Relaxed point defects in Sb2O2Ba5 (Pnma)

Each is one defect in a periodic cell, named by the atoms that it adds and removes. Nearby atoms may have rearranged, and its site needn't be the most stable one. Unless it was free, the lattice is the bulk crystal's, which may come from another functional.

Ba in place of one O atom (Ba41O15Sb16, charge -3, atomic moments summing to 0.2 μB), loosely relaxed in r2SCAN:
72
Lattice="-7.5021 0 7.5974 7.5021 0 7.5974 0 22.2553 0" pbc="T T T"
O 0.337 16.702 0.553
Ba -1.85 11.398 1.889
Ba -1.829 22.002 1.871
Ba -0.933 16.695 2.757
Sb 0.065 2.37 3.551
Sb 0.02 8.813 3.612
O -3.702 11.506 3.805
Sb 0.054 19.741 3.81
O -3.674 21.888 3.787
Sb 0.03 13.663 3.852
Ba 3.575 14.326 4.037
Ba 3.569 19.072 3.999
Ba -3.799 14.272 4.062
Ba -3.776 19.118 4.059
O 2.861 5.554 4.319
O -3.988 5.579 4.369
Ba 0.269 5.606 4.579
Ba 1.88 0.018 5.624
Ba -5.522 0.04 5.687
Ba -1.816 0.174 5.663
Ba -1.858 10.974 5.706
Ba -5.566 11.093 5.7
Ba 1.863 11.124 5.657
Ba -3.083 5.596 6.708
O -0.528 5.597 6.893
Ba 3.696 5.581 6.949
Ba -0.118 14.276 7.326
Ba -0.107 19.107 7.289
Sb 3.786 2.229 7.477
Ba 7.227 3.071 7.477
Sb 3.793 8.898 7.493
Sb -3.667 13.627 7.545
Sb 3.814 13.734 7.529
Sb 3.832 19.657 7.502
Sb -3.651 19.757 7.53
O 0.032 21.864 7.539
Ba 7.368 7.987 7.636
O 0.009 11.51 7.571
Sb -3.74 2.424 7.779
Sb -3.823 8.697 7.823
Ba 0.074 3.448 8.065
Ba 0.082 7.736 8.076
O 0.192 16.699 8.161
Ba -4.629 16.691 8.459
Ba 2.717 16.697 8.684
Ba -5.483 5.119 9.354
Ba 1.935 22.029 9.438
Ba -5.609 11.315 9.481
Ba -1.848 11.339 9.52
Ba 1.911 11.364 9.466
Ba -1.82 22.045 9.484
Ba -5.583 22.139 9.456
Ba -0.991 16.697 10.385
O -3.533 16.701 10.729
Ba 3.951 3.42 10.832
Ba 3.928 7.753 10.842
O 4.055 16.698 10.84
Sb 0.106 2.248 11.406
Ba -3.478 7.778 11.358
Sb 0.045 8.867 11.445
O -3.741 11.615 11.399
Sb 0.126 13.713 11.403
Sb 0.164 19.684 11.391
O -3.718 21.804 11.373
Ba -3.317 3.315 11.492
Ba 0.853 5.575 11.871
Ba -1.849 11.274 13.249
Ba -1.82 22.055 13.209
Ba -0.078 14.304 14.904
Ba -0.049 19.091 14.909
O 0.028 11.555 15.149
O 0.043 21.878 15.126

Ba in place of one Sb atom (Ba41O16Sb15, charge +3), relaxed in r2SCAN:
72
Lattice="-7.5021 0 7.5974 7.5021 0 7.5974 0 22.2553 0" pbc="T T T"
Ba -0.117 3.183 0.505
Ba -0.005 7.941 0.456
O 0.144 16.65 0.527
Ba 1.793 11.138 1.842
Ba 1.79 22.15 1.904
Ba -1.062 16.634 2.806
Ba -3.56 7.988 3.735
Sb -0.105 8.659 3.84
Sb 0.001 13.569 3.77
Sb 0.013 19.735 3.787
Sb -0.088 2.403 3.885
Ba 3.603 14.292 4.02
Ba 3.62 18.988 4.035
O 3.377 5.502 4.188
O -3.925 5.461 4.449
Ba 0.942 5.56 4.828
Ba 1.847 10.974 5.633
Ba -1.998 11.176 5.613
Ba -1.909 22.125 5.618
Ba 1.899 0.032 5.662
Ba 5.606 0.312 5.692
Ba 5.541 10.731 5.681
Ba 4.819 5.584 6.298
Ba -2.742 5.342 6.709
O -0.119 5.477 7.246
Ba -0.194 14.27 7.346
Ba -0.185 18.997 7.349
Ba -0.277 8.308 7.489
Sb -3.894 8.507 7.477
O -0.134 10.944 7.539
Sb 3.72 13.476 7.522
Sb -3.854 13.554 7.513
Sb -3.832 19.822 7.547
Sb 3.761 19.821 7.541
O -0.073 0.103 7.562
O 7.461 0.424 7.626
Sb 3.585 2.631 7.626
Ba -0.025 2.768 7.562
O 7.394 10.693 7.598
Sb 3.485 8.403 7.685
O 0.236 16.655 8.175
Ba 2.824 16.64 8.395
Ba -4.76 16.662 8.572
Ba 1.524 5.643 9.129
Ba 1.792 11.062 9.46
Ba 5.534 11.144 9.467
Ba -1.988 11.195 9.478
Ba -1.91 22.098 9.526
Ba 5.568 22.15 9.476
Ba 1.834 22.177 9.493
Ba -0.885 16.648 10.489
O 3.822 16.643 10.757
O -3.476 16.657 10.822
Ba -3.733 7.918 10.963
Ba -3.72 3.108 11.072
Sb -0.029 2.675 11.189
Ba 3.897 3.034 11.174
Sb -0.092 8.368 11.178
O -3.789 0.307 11.324
O -3.821 10.734 11.323
O 3.695 0.254 11.393
O 3.652 10.854 11.358
Sb -0.102 13.457 11.427
Sb -0.043 19.854 11.468
Ba 3.435 14.276 11.565
Ba 3.46 18.969 11.601
Ba 1.11 5.575 12.8
Ba 1.739 10.841 13.237
Ba 1.805 0.243 13.292
O -0.288 5.528 14.852
Ba -0.204 14.271 14.928
Ba -0.196 18.998 14.939

Ba in place of one Sb atom (Ba41O16Sb15, charge +5), relaxed in r2SCAN:
72
Lattice="-7.5021 0 7.5974 7.5021 0 7.5974 0 22.2553 0" pbc="T T T"
O 0.348 16.63 0.561
Ba 1.456 5.77 1.717
Ba 1.851 11.102 1.88
Ba 1.865 22.088 1.924
Ba -0.777 16.582 2.88
Sb 0.206 2.698 3.543
Sb -0.126 8.268 3.687
O -3.647 0.42 3.781
O 3.701 10.844 3.755
Sb 0.014 19.833 3.822
Sb -0.055 13.408 3.856
Ba 3.478 14.286 3.935
Ba -3.768 18.941 4.002
Ba 3.534 18.918 3.989
Ba -3.818 14.277 4.063
O -4.002 5.431 4.245
O 3.709 5.515 4.325
Ba 1.372 5.588 5.352
Ba -1.707 0.153 5.573
Ba 1.896 0.188 5.649
Ba 1.78 10.825 5.645
Ba 5.535 11.194 5.622
Ba -1.915 10.734 5.704
Ba -2.367 5.869 6.101
Ba 5.019 5.626 6.555
O -0.166 5.48 7.345
Ba -0.134 14.248 7.331
Ba -0.067 18.937 7.339
Sb 3.794 2.491 7.444
O -7.422 0.171 7.542
Ba 7.334 8.394 7.509
Sb 3.643 8.548 7.505
Sb 3.702 13.544 7.494
Sb 3.754 19.761 7.535
Sb -3.628 19.941 7.514
O -0.019 0.477 7.616
Ba 7.284 2.811 7.558
O -0.061 10.677 7.619
O 7.436 10.968 7.559
Sb -3.729 13.469 7.55
Sb -3.994 8.382 7.684
Ba 0.367 3.186 8.121
Ba 0.084 7.955 8.131
O 0.214 16.625 8.141
Ba -4.558 16.676 8.315
Ba 2.814 16.599 8.616
Ba 1.844 11.178 9.43
Ba 5.645 22.113 9.445
Ba 1.955 22.199 9.427
Ba -1.9 11.175 9.481
Ba 5.55 11.213 9.483
Ba -1.722 22.054 9.553
Ba -0.976 16.6 10.416
O -3.603 16.644 10.684
Ba 3.99 3.181 10.856
Ba 3.757 7.978 10.926
O 4.139 16.626 10.864
O -3.693 0.244 11.298
Ba -3.483 8.055 11.252
O 3.727 10.697 11.325
Ba -3.47 3.038 11.421
Sb 0.068 13.561 11.382
Sb 0.145 19.714 11.356
Sb 0.059 2.419 11.492
Sb -0.053 8.646 11.493
Ba 1.083 5.585 12.467
Ba 1.899 22.183 13.147
Ba 1.898 11.005 13.22
Ba -1.864 22.113 13.225
O 0.069 5.462 14.889
Ba -0.11 14.234 14.942
Ba -0.163 18.913 14.923

Ba in place of one Sb atom (Ba41O16Sb15, charge -1, atomic moments summing to 0.7 μB), relaxed in r2SCAN:
72
Lattice="-7.5021 0 7.5974 7.5021 0 7.5974 0 22.2553 0" pbc="T T T"
O -0.002 21.758 0.007
Ba 0.049 7.839 0.166
O 0.301 16.645 0.615
Ba -1.842 22.025 1.925
Ba -0.895 16.667 2.853
Sb 0.158 2.464 3.5
Sb -0.117 8.679 3.666
Sb 0.036 13.579 3.843
Sb 0.036 19.76 3.889
O -3.69 22.013 3.869
O 3.786 21.957 3.87
Ba -3.851 14.273 4.033
Ba 3.598 14.267 3.997
Ba 3.59 19.079 4.026
O -4.01 5.61 4.118
Ba -3.793 19.119 4.09
O 3.502 5.378 4.464
Ba 0.96 5.577 4.568
Ba 1.891 11.001 5.594
Ba 1.882 0.028 5.727
Ba -1.806 0.188 5.728
Ba -1.874 11.052 5.656
Ba -5.551 0.052 5.811
Ba -2.568 5.734 6.294
O 0.018 5.702 6.896
Ba 4.284 5.658 6.891
Ba -0.111 14.336 7.331
Ba -0.107 19.125 7.375
Sb -3.827 8.656 7.52
O 0.014 11.036 7.541
Sb -3.683 13.587 7.522
Sb 3.761 13.647 7.499
Ba 7.151 3.169 7.571
Sb 3.789 19.721 7.564
Sb -3.642 19.799 7.581
O 0.021 21.898 7.605
Sb 3.71 2.333 7.694
Sb 3.75 8.84 7.66
Ba 0.176 8.115 7.777
Ba 0.148 3.498 8.057
O 0.235 16.67 8.175
Ba -4.648 16.68 8.491
Ba 2.788 16.692 8.641
Ba -4.582 3.693 8.68
Ba -5.627 11.219 9.446
Ba 1.878 11.357 9.435
Ba -1.882 11.264 9.48
Ba 5.63 11.332 9.461
Ba -5.616 22.023 9.498
Ba -1.822 22.089 9.541
Ba 1.912 22.052 9.529
Ba -0.98 16.697 10.411
Ba -3.271 7.449 10.827
O -3.526 16.697 10.758
O 4.054 16.686 10.846
Ba 3.844 3.188 11.131
Ba 3.766 8.048 11.09
Sb 0.032 8.73 11.327
O -3.745 11.524 11.348
O 3.739 11.362 11.363
Sb 0.038 13.634 11.384
Sb 0.11 2.343 11.46
Sb 0.122 19.716 11.45
Ba -3.332 2.954 11.791
Ba 0.9 5.549 12.39
Ba -1.884 11.094 13.232
Ba 1.864 11.098 13.25
Ba -1.807 22.044 13.315
O -0.704 5.607 14.479
Ba -0.12 14.263 14.923
Ba -0.096 19.04 14.95
O -0.003 11.471 15.137

Ba in place of one Sb atom (Ba41O16Sb15, charge -3, atomic moments summing to 1.1 μB), loosely relaxed in r2SCAN:
72
Lattice="-7.5021 0 7.5974 7.5021 0 7.5974 0 22.2553 0" pbc="T T T"
Ba -0.012 7.635 0.189
O 0.324 16.646 0.592
Ba -1.825 11.356 1.883
Ba -1.804 21.99 1.918
Ba -0.932 16.669 2.79
Sb 0.194 2.289 3.541
Sb 0.01 8.795 3.707
O -3.708 11.517 3.795
Sb 0.089 13.639 3.818
Sb 0.057 19.703 3.897
O -3.663 21.9 3.858
Ba 3.632 14.275 4.014
Ba -3.821 14.274 4.071
Ba 3.614 19.046 4.059
Ba -3.779 19.115 4.091
Ba 0.675 5.537 4.367
O 3.251 5.424 4.537
O -4.058 5.628 4.454
Ba 1.924 11.103 5.636
Ba -1.797 0.18 5.713
Ba -5.584 11.075 5.676
Ba -1.827 11.085 5.665
Ba 1.906 22.227 5.694
Ba -5.526 0.063 5.811
Ba -2.831 5.625 6.657
O -0.223 5.631 6.736
Ba 4.058 5.689 7.001
Ba -0.097 14.278 7.305
Ba -0.095 19.101 7.359
O -7.453 11.534 7.549
O 0.046 11.499 7.548
Sb -3.662 13.627 7.534
Sb 3.853 13.698 7.511
Sb 3.755 2.24 7.614
Ba 7.05 3.357 7.609
Sb -3.715 8.771 7.617
Sb 3.794 8.923 7.612
Sb 3.825 19.676 7.566
Sb -3.604 19.758 7.551
O -7.476 21.634 7.579
O 0.043 21.868 7.59
Ba 0.225 7.867 7.813
Ba 0.246 3.517 8.016
O 0.238 16.676 8.179
Ba -4.645 16.69 8.518
Ba 2.763 16.674 8.668
Ba -4.738 3.518 8.763
Ba -5.581 11.242 9.448
Ba -1.834 11.306 9.483
Ba 1.919 11.383 9.453
Ba -5.606 21.91 9.479
Ba 1.944 22.049 9.522
Ba -1.801 22.07 9.531
Ba -0.966 16.681 10.389
O -3.503 16.687 10.765
O 4.045 16.691 10.85
Ba 3.887 3.418 10.996
Ba -3.409 7.518 10.993
Ba 3.87 7.855 11.026
Sb 0.061 8.822 11.294
Sb 0.123 2.261 11.428
O -3.705 11.565 11.369
Sb 0.104 13.667 11.419
Sb 0.157 19.691 11.421
O -3.682 21.801 11.442
Ba -3.292 3.136 11.809
Ba 0.768 5.553 12.166
Ba -1.824 11.131 13.244
Ba -1.781 22.053 13.296
O -0.928 5.62 14.148
Ba -0.066 14.259 14.919
Ba -0.098 18.992 14.874

Ba in place of one Sb atom (Ba41O16Sb15, charge +4, atomic moments summing to 0.2 μB), relaxed in r2SCAN:
72
Lattice="-7.5021 0 7.5974 7.5021 0 7.5974 0 22.2553 0" pbc="T T T"
O 0.356 16.638 0.542
Ba 1.462 5.767 1.733
Ba -0.784 16.614 2.856
Sb 0.155 2.694 3.572
Sb 0.024 8.401 3.58
O -3.645 0.432 3.753
Sb -0.033 13.436 3.846
Sb 0.022 19.858 3.823
Ba -3.81 14.276 4.024
Ba 3.51 14.289 3.954
Ba -3.773 18.962 4.006
Ba 3.556 18.957 3.977
O 3.532 5.531 4.207
O -3.906 5.418 4.424
Ba 1.164 5.622 5.29
Ba -1.737 0.211 5.612
Ba 1.906 0.167 5.652
Ba -1.886 10.755 5.695
Ba 1.817 10.856 5.671
Ba 4.988 5.608 6.389
Ba -2.76 5.301 6.658
O -0.339 5.456 7.289
Ba -0.112 14.265 7.348
Ba -0.08 18.964 7.346
Sb 3.803 2.531 7.436
O -7.431 0.188 7.531
Ba 7.334 8.366 7.492
Sb 3.648 8.487 7.539
Sb -3.702 13.463 7.516
Sb 3.713 13.522 7.52
Sb 3.781 19.775 7.524
Sb -3.639 19.932 7.504
O 0.021 0.464 7.61
Ba 7.336 2.842 7.553
Sb -3.935 8.358 7.644
O -0.049 10.656 7.618
Ba 0.366 3.168 8.084
Ba -0.013 7.922 8.073
O 0.23 16.642 8.163
Ba -4.551 16.672 8.336
Ba 2.832 16.626 8.591
Ba 5.658 22.125 9.445
Ba 1.961 22.203 9.435
Ba -5.63 11.129 9.453
Ba 1.876 11.064 9.455
Ba -1.877 11.189 9.476
Ba 5.574 11.196 9.486
Ba -5.609 22.123 9.481
Ba -1.743 22.108 9.523
Ba -0.947 16.628 10.445
O -3.571 16.653 10.706
O 4.128 16.638 10.842
Ba 4.014 3.187 10.89
Ba 3.959 7.855 11.093
Ba -3.55 8.08 11.222
O -3.705 0.239 11.303
Ba -3.551 3.04 11.322
O 3.772 10.677 11.344
O -3.783 10.878 11.348
Sb 0.087 13.53 11.368
Sb 0.152 19.767 11.352
Sb 0.021 2.485 11.461
Sb -0.086 8.607 11.469
Ba 1.122 5.592 12.467
Ba 1.928 0.026 13.166
Ba 1.921 10.973 13.214
Ba -1.936 11.185 13.217
Ba -1.851 22.162 13.216
O 0.059 5.506 14.86
Ba -0.093 14.237 14.933
Ba -0.113 18.95 14.908
O -0.048 10.981 15.138

Ba in place of one Sb atom (Ba41O16Sb15, charge -2, atomic moments summing to 0.9 μB), relaxed in r2SCAN:
72
Lattice="-7.5021 0 7.5974 7.5021 0 7.5974 0 22.2553 0" pbc="T T T"
Ba 0.057 7.843 0.137
O 0.296 16.638 0.606
Ba -1.798 22.025 1.908
Ba -0.9 16.666 2.836
Sb 0.251 2.388 3.386
Sb -0.087 8.715 3.654
O -3.742 11.482 3.789
Sb 0.057 13.605 3.824
O -3.655 21.967 3.831
Sb 0.061 19.741 3.881
Ba 3.615 14.269 4.009
Ba -3.756 19.12 4.047
Ba -3.848 14.287 4.062
Ba 3.606 19.036 4.084
O -4.015 5.632 4.374
Ba 0.814 5.553 4.497
O 3.368 5.494 4.649
Ba 1.893 11.042 5.619
Ba 1.904 0.015 5.673
Ba -1.795 0.218 5.726
Ba -1.856 11.079 5.66
Ba -5.538 22.211 5.751
Ba -2.761 5.685 6.592
O 6.727 5.636 6.839
O -0.158 5.674 6.807
Ba 4.164 5.708 7.037
Ba -0.094 14.273 7.311
Ba -0.073 19.105 7.34
Ba 7.131 3.23 7.496
Sb -3.766 8.748 7.544
O 0.023 11.395 7.539
Sb -3.682 13.614 7.534
Sb 3.8 13.68 7.503
Sb -3.575 19.74 7.521
Sb 3.773 2.293 7.627
Sb 3.81 19.694 7.573
O 0.056 21.874 7.57
Sb 3.763 8.919 7.666
Ba 0.218 7.942 7.84
Ba 0.249 3.584 8.142
O 0.25 16.662 8.155
Ba -4.66 16.687 8.509
Ba -4.579 3.292 8.552
Ba 2.773 16.676 8.656
Ba 1.887 11.406 9.445
Ba -5.616 11.242 9.453
Ba -1.867 11.301 9.481
Ba 5.636 11.353 9.473
Ba -5.583 21.865 9.458
Ba -1.791 22.038 9.536
Ba 1.936 22.047 9.491
Ba -0.988 16.682 10.356
O -3.524 16.678 10.761
O 4.067 16.686 10.842
Ba -3.375 7.487 10.91
Ba 3.755 3.303 11.092
Ba 3.757 7.982 11.128
Sb 0.027 8.797 11.351
O -3.743 11.542 11.362
Sb 0.059 13.669 11.422
Sb 0.159 19.681 11.41
O -3.693 21.766 11.442
Sb 0.106 2.299 11.497
Ba -3.331 3.157 11.757
Ba 0.805 5.585 12.271
Ba -1.879 11.132 13.245
Ba 1.884 11.141 13.267
Ba -1.8 22.03 13.292
Ba -0.113 14.261 14.932
Ba -0.128 18.986 14.884
O 0.011 11.483 15.147
O 0.027 21.646 15.166

Ba in place of one Sb atom (Ba41O16Sb15, charge -4, atomic moments summing to 1 μB), relaxed in r2SCAN:
72
Lattice="-7.5021 0 7.5974 7.5021 0 7.5974 0 22.2553 0" pbc="T T T"
Ba 0.002 7.727 0.199
O 0.309 16.629 0.574
Ba -1.829 11.365 1.891
Ba -1.753 22.004 1.922
Ba -0.946 16.672 2.765
Sb 0.327 2.248 3.489
Sb 0.033 8.834 3.709
O -3.707 11.541 3.798
Sb 0.099 13.66 3.818
O -3.64 21.877 3.813
Sb 0.1 19.659 3.891
Ba 3.649 14.271 4.032
Ba 4.044 3.256 4.136
Ba -3.84 14.297 4.081
Ba 3.635 19 4.149
Ba -3.756 19.128 4.053
Ba 0.601 5.534 4.363
O -4.169 5.638 4.512
O 3.168 5.559 4.671
Ba -1.786 0.189 5.718
Ba -5.576 11.09 5.678
Ba -1.826 11.1 5.667
Ba 1.931 11.115 5.655
Ba 1.931 22.206 5.684
Ba -5.51 0.048 5.764
Ba -2.926 5.681 6.726
O -0.318 5.666 6.743
Ba 4.063 5.715 7.057
Ba -0.097 14.296 7.298
Ba -0.084 19.109 7.344
Sb -3.66 13.643 7.538
Sb 3.853 13.711 7.518
Sb -3.562 19.677 7.494
Sb 3.782 2.247 7.597
Sb -3.697 8.823 7.589
Sb 3.788 8.96 7.648
O -7.454 11.526 7.554
O 0.048 11.52 7.551
Sb 3.871 19.675 7.603
O -7.445 21.586 7.565
O 0.076 21.828 7.578
Ba 7.051 3.461 7.743
Ba 0.194 7.874 7.812
Ba 0.234 3.562 8.021
O 0.255 16.667 8.166
Ba -4.432 2.987 8.346
Ba -4.669 16.688 8.567
Ba 2.767 16.687 8.659
Ba -5.576 11.272 9.452
Ba -1.836 11.316 9.482
Ba 1.919 11.394 9.458
Ba -5.553 21.814 9.475
Ba -1.83 22.032 9.526
Ba 1.938 22.066 9.506
Ba -0.964 16.694 10.363
O -3.482 16.649 10.789
O 4.042 16.673 10.835
Ba 3.831 3.44 11.017
Ba -3.541 7.571 11.003
Ba 3.845 7.836 11.066
Sb 0.047 8.84 11.308
Sb 0.056 2.284 11.425
O -3.702 11.56 11.376
Sb 0.094 13.683 11.427
Sb 0.186 19.678 11.405
O -3.649 21.623 11.488
Ba 0.677 5.572 12.16
Ba -1.83 11.125 13.255
Ba -1.755 22.087 13.288
O -0.895 5.688 14.231
Ba -0.077 18.991 14.837
Ba -0.075 14.262 14.915
